Relaxed structures from a DFT study of these cases:
- Mg in place of one Al atom in the top plane of the Al/Ir-terminated IrAl(110) surface
- Mg in place of one Al atom 2.2 Å below the Al/Ir-terminated IrAl(110) surface
- Mg in place of one Al atom 4.4 Å below the Al/Ir-terminated IrAl(110) surface

They can include metastable forms, forms that only their symmetry keeps from distorting, and reference structures, such as a clean host or a free molecule. Many lattices were held, and may come from another functional. Learned potentials proposed many of the starting structures, and made any amorphous part.

A slab (23 Al, 24 Ir and 1 Mg atoms), relaxed in rev-vdW-DF2 with the first 16 atoms held:
48
Lattice="7.3646 0 0 -2.4549 6.9434 0 0 0 24.1" pbc="T T F"
Al 3.682 0 5.5
Ir 6.137 0.868 5.5
Al 1.227 1.736 5.5
Ir 3.682 2.604 5.5
Al -1.227 3.472 5.5
Ir 1.227 4.34 5.5
Al 3.682 5.207 5.5
Ir -1.227 6.075 5.5
Al 0 0 7.626
Ir 2.455 0.868 7.626
Al 4.91 1.736 7.626
Ir 0 2.604 7.626
Al 2.455 3.472 7.626
Ir 4.91 4.34 7.626
Al 0 5.207 7.626
Ir 2.455 6.075 7.626
Al 3.682 0 9.744
Ir 6.137 0.869 9.747
Al 1.228 1.737 9.738
Ir 3.682 2.604 9.748
Al -1.228 3.472 9.744
Ir 1.228 4.34 9.748
Al 3.682 5.207 9.738
Ir -1.226 6.075 9.747
Al 0.001 0.002 11.886
Ir 2.452 0.872 11.853
Al 4.902 1.743 11.899
Ir 0.004 2.603 11.853
Al 2.456 3.474 11.902
Ir 4.907 4.344 11.853
Al 0.009 5.203 11.899
Ir 2.459 6.075 11.852
Ir 6.143 0.866 13.922
Ir -1.232 6.081 13.923
Al 3.683 0.002 14.015
Ir 3.684 2.605 13.957
Al -1.227 3.474 14.015
Ir 1.227 4.342 13.956
Al 1.237 1.75 14.064
Al 3.674 5.197 14.065
Ir 2.449 0.798 16.022
Ir -0.065 2.576 16.022
Ir 4.976 4.371 16.022
Ir 2.461 6.149 16.022
Al 0 0.002 16.275
Al 4.884 1.756 16.252
Al 0.027 5.191 16.253
Mg 2.456 3.474 16.575

A slab (23 Al, 24 Ir and 1 Mg atoms), relaxed in rev-vdW-DF2 with the first 16 atoms held:
48
Lattice="7.3646 0 0 -2.4549 6.9434 0 0 0 24.1" pbc="T T F"
Al 3.682 0 5.5
Ir 6.137 0.868 5.5
Al 1.227 1.736 5.5
Ir 3.682 2.604 5.5
Al -1.227 3.472 5.5
Ir 1.227 4.34 5.5
Al 3.682 5.207 5.5
Ir -1.227 6.075 5.5
Al 0 0 7.626
Ir 2.455 0.868 7.626
Al 4.91 1.736 7.626
Ir 0 2.604 7.626
Al 2.455 3.472 7.626
Ir 4.91 4.34 7.626
Al 0 5.207 7.626
Ir 2.455 6.075 7.626
Al 3.682 0 9.747
Ir 6.134 0.868 9.745
Al 1.231 1.734 9.74
Ir 3.683 2.601 9.745
Al -1.228 3.472 9.743
Ir 1.227 4.344 9.745
Al 3.68 5.21 9.74
Ir -1.224 6.077 9.745
Ir 0.02 2.592 11.831
Ir 4.891 4.355 11.831
Al 0.001 0.002 11.893
Ir 2.461 0.866 11.855
Al 4.919 1.749 11.915
Al 2.456 3.474 11.893
Al -0.007 5.197 11.915
Ir 2.45 6.081 11.855
Al 3.683 0.002 14.042
Ir 6.136 0.829 13.96
Ir 3.645 2.59 13.96
Mg -1.227 3.473 14.034
Ir 1.265 4.356 13.96
Ir -1.225 6.117 13.96
Al 1.205 1.754 14.055
Al 3.706 5.193 14.055
Ir 2.464 0.862 16.049
Ir 2.445 6.083 16.049
Ir 0.033 2.581 16.098
Ir 4.876 4.364 16.098
Al 4.924 1.758 16.247
Al -0.015 5.187 16.246
Al 0 0.002 16.301
Al 2.455 3.473 16.301

A slab (23 Al, 24 Ir and 1 Mg atoms), relaxed in rev-vdW-DF2 with the first 16 atoms held:
48
Lattice="7.3646 0 0 -2.4549 6.9434 0 0 0 24.1" pbc="T T F"
Al 3.682 0 5.5
Ir 6.137 0.868 5.5
Al 1.227 1.736 5.5
Ir 3.682 2.604 5.5
Al -1.227 3.472 5.5
Ir 1.227 4.34 5.5
Al 3.682 5.207 5.5
Ir -1.227 6.075 5.5
Al 0 0 7.626
Ir 2.455 0.868 7.626
Al 4.91 1.736 7.626
Ir 0 2.604 7.626
Al 2.455 3.472 7.626
Ir 4.91 4.34 7.626
Al 0 5.207 7.626
Ir 2.455 6.075 7.626
Al 3.682 0 9.748
Ir 6.117 0.882 9.717
Ir 3.677 2.608 9.743
Al -1.228 3.471 9.748
Ir 1.233 4.336 9.743
Ir -1.207 6.061 9.717
Al 1.219 1.724 9.764
Al 3.69 5.219 9.764
Mg 0 0 11.891
Ir 2.492 0.885 11.87
Al 4.932 1.721 11.905
Ir 0.004 2.645 11.87
Al 2.455 3.472 11.9
Ir 4.906 4.299 11.87
Al -0.022 5.224 11.905
Ir 2.418 6.059 11.87
Ir 6.114 0.884 14.008
Al 1.216 1.721 14.032
Ir 3.674 2.609 13.97
Ir 1.234 4.335 13.97
Al 3.692 5.223 14.032
Ir -1.205 6.06 14.008
Al 3.682 0 14.05
Al -1.228 3.472 14.05
Ir 2.454 0.877 16.05
Ir 0.008 2.607 16.05
Ir 4.901 4.337 16.05
Ir 2.454 6.067 16.05
Al 7.364 0 16.288
Al 4.911 1.734 16.28
Al 2.454 3.472 16.28
Al -0.003 5.209 16.28
